Relaxed structures: I4/mmm VNi3(001) on P63/mmc BaNiO3(11-20)

4 cells of VNi3(001) on 1 of BaNiO3(11-20), with [110] along [0001]; the film is strained by −1.3% and −3.3% in the plane and +2.3% along its normal. The learned potential PET-MAD placed the film on the substrate, for up to three pairs of terminations. DFT then relaxed up to 6 Å on each side of the interface, with the rest of the substrate held and the rest of the film rigid, and the same atoms of each slab alone.

The interface (16 Ba, 64 Ni, 48 O and 16 V atoms), relaxed in r2SCAN+rVV10:
144
Lattice="4.7635 0 0 0 9.7264 0 0 0 50.4" pbc="T T F"
O 3.559 0.714 6.889
O 1.175 9.013 6.888
Ni 2.368 0.001 8.064
Ni 4.75 0.001 8.064
O 1.179 1.463 8.104
Ba 3.561 2.979 8.133
Ba 1.193 6.75 8.129
O 3.559 8.264 8.103
O 3.561 0.742 9.362
O 1.179 8.983 9.364
O 1.192 4.148 9.463
O 3.573 5.578 9.465
Ni 0.001 4.863 10.738
Ni 2.382 4.864 10.738
O 3.572 3.42 10.757
O 1.192 6.306 10.76
Ba 1.184 1.584 10.879
Ba 3.575 8.141 10.878
O 1.192 4.156 11.991
O 3.574 5.57 11.991
O 3.573 0.721 12.418
O 1.191 9.005 12.418
Ni 0 0 13.667
Ni 2.382 0 13.667
O 1.191 1.442 13.667
Ba 3.573 3.242 13.667
Ba 1.191 6.484 13.667
O 3.573 8.284 13.667
O 3.573 0.721 14.916
O 1.191 9.005 14.916
O 1.191 4.142 15.226
O 3.573 5.584 15.226
Ba 1.191 1.621 16.475
O 3.573 3.421 16.475
Ni 0 4.863 16.475
Ni 2.382 4.863 16.475
O 1.191 6.305 16.475
Ba 3.573 8.105 16.475
O 1.191 4.142 17.724
O 3.573 5.584 17.724
O 3.573 0.721 18.034
O 1.191 9.005 18.034
Ni 0 0 19.283
Ni 2.382 0 19.283
O 1.191 1.442 19.283
Ba 3.573 3.242 19.283
Ba 1.191 6.484 19.283
O 3.573 8.284 19.283
O 3.573 0.721 20.531
O 1.191 9.005 20.531
O 1.191 4.142 20.841
O 3.573 5.584 20.841
Ba 1.191 1.621 22.09
O 3.573 3.421 22.09
Ni 0 4.863 22.09
Ni 2.382 4.863 22.09
O 1.191 6.305 22.09
Ba 3.573 8.105 22.09
O 1.191 4.142 23.339
O 3.573 5.584 23.339
O 3.603 0.726 23.651
O 1.221 8.999 23.65
Ni 0.031 -0.001 24.892
O 1.222 1.445 24.906
Ba 3.576 3.261 24.86
Ba 1.194 6.464 24.86
O 3.604 8.279 24.906
Ni 2.412 9.725 24.892
O 3.603 0.74 26.139
O 1.222 8.984 26.139
O 1.252 4.202 26.586
O 3.634 5.521 26.587
Ba 1.224 1.551 27.693
Ba 3.606 8.171 27.693
Ni 0.06 4.86 27.806
Ni 2.442 4.861 27.806
O 3.608 1.106 28.933
O 1.226 8.616 28.933
O 1.251 4.131 29.081
O 3.633 5.587 29.081
V 3.609 1.16 30.616
V 1.228 8.559 30.615
V 1.241 3.623 30.805
V 3.622 6.096 30.805
Ni 3.622 3.559 30.997
Ni 1.24 6.161 30.998
Ni 1.229 1.247 31.072
Ni 3.61 8.472 31.072
Ni 0.047 4.86 32.674
Ni 2.429 4.859 32.674
Ni 0.04 9.722 32.738
Ni 2.421 9.723 32.738
Ni 0.037 2.424 32.76
Ni 2.431 2.424 32.756
Ni 0.049 7.295 32.757
Ni 2.419 7.294 32.761
V 1.233 1.211 34.544
Ni 3.614 1.205 34.52
Ni 1.235 3.655 34.502
Ni 3.617 6.063 34.503
Ni 1.233 8.513 34.52
V 3.615 8.507 34.545
V 3.617 3.65 34.551
V 1.235 6.068 34.551
Ni 0.043 2.428 36.351
Ni 2.425 2.428 36.351
Ni 0.043 4.859 36.351
Ni 2.425 4.859 36.351
Ni 0.043 7.291 36.351
Ni 2.425 7.291 36.351
Ni 0.043 9.723 36.351
Ni 2.425 9.723 36.351
Ni 1.234 1.212 38.17
V 3.616 1.212 38.17
V 1.234 3.643 38.17
Ni 3.616 3.643 38.17
Ni 1.234 6.075 38.17
V 3.616 6.075 38.17
V 1.234 8.507 38.17
Ni 3.616 8.507 38.17
Ni 0.043 2.428 39.964
Ni 2.425 2.427 39.964
Ni 0.043 4.859 39.964
Ni 2.425 4.859 39.964
Ni 0.043 7.291 39.964
Ni 2.425 7.291 39.964
Ni 0.043 9.722 39.964
Ni 2.425 9.722 39.964
V 1.235 1.213 41.792
Ni 3.616 1.213 41.782
Ni 1.234 3.644 41.782
V 3.616 3.644 41.792
V 1.235 6.076 41.792
Ni 3.616 6.076 41.782
Ni 1.234 8.507 41.782
V 3.616 8.508 41.792
Ni 0.046 2.427 43.49
Ni 2.427 2.428 43.491
Ni 0.045 4.859 43.491
Ni 2.428 4.859 43.49
Ni 0.046 7.29 43.49
Ni 2.427 7.291 43.491
Ni 0.045 9.723 43.491
Ni 2.428 9.722 43.49

The strained slab of I4/mmm VNi3(001) alone (48 Ni and 16 V atoms), relaxed in r2SCAN+rVV10:
64
Lattice="4.7635 0 0 0 9.7264 0 0 0 25.6" pbc="T T F"
V 3.612 1.21 6.478
V 1.23 3.642 6.478
V 3.612 6.073 6.478
V 1.23 8.505 6.478
Ni 1.229 1.21 6.575
Ni 3.611 3.642 6.575
Ni 1.229 6.073 6.575
Ni 3.611 8.505 6.575
Ni 0.038 2.426 8.311
Ni 2.42 2.426 8.311
Ni 0.038 4.857 8.311
Ni 2.42 4.857 8.311
Ni 0.038 7.289 8.311
Ni 2.42 7.289 8.311
Ni 0.038 9.72 8.311
Ni 2.42 9.72 8.311
Ni 3.611 1.21 10.135
Ni 1.229 3.641 10.135
Ni 3.611 6.073 10.135
Ni 1.229 8.505 10.135
V 1.229 1.21 10.151
V 3.611 3.641 10.151
V 1.229 6.073 10.151
V 3.611 8.504 10.151
Ni 0.038 2.425 11.952
Ni 2.42 2.425 11.952
Ni 0.038 4.857 11.952
Ni 2.42 4.857 11.952
Ni 0.038 7.288 11.952
Ni 2.42 7.288 11.952
Ni 0.038 9.72 11.952
Ni 2.42 9.72 11.952
Ni 1.229 1.209 13.771
V 3.611 1.209 13.771
V 1.229 3.641 13.771
Ni 3.611 3.641 13.771
Ni 1.229 6.073 13.771
V 3.611 6.073 13.771
V 1.229 8.504 13.771
Ni 3.611 8.504 13.771
Ni 0.038 2.425 15.566
Ni 2.42 2.425 15.565
Ni 0.038 4.856 15.565
Ni 2.42 4.857 15.566
Ni 0.038 7.288 15.566
Ni 2.42 7.288 15.565
Ni 0.038 9.72 15.565
Ni 2.42 9.72 15.566
V 1.23 1.21 17.393
Ni 3.611 1.21 17.383
Ni 1.229 3.642 17.383
V 3.611 3.642 17.393
V 1.23 6.074 17.393
Ni 3.611 6.073 17.383
Ni 1.229 8.505 17.383
V 3.611 8.505 17.393
Ni 0.041 2.425 19.092
Ni 2.422 2.425 19.092
Ni 0.04 4.857 19.092
Ni 2.422 4.856 19.092
Ni 0.041 7.288 19.092
Ni 2.422 7.289 19.092
Ni 0.04 9.72 19.092
Ni 2.422 9.72 19.092
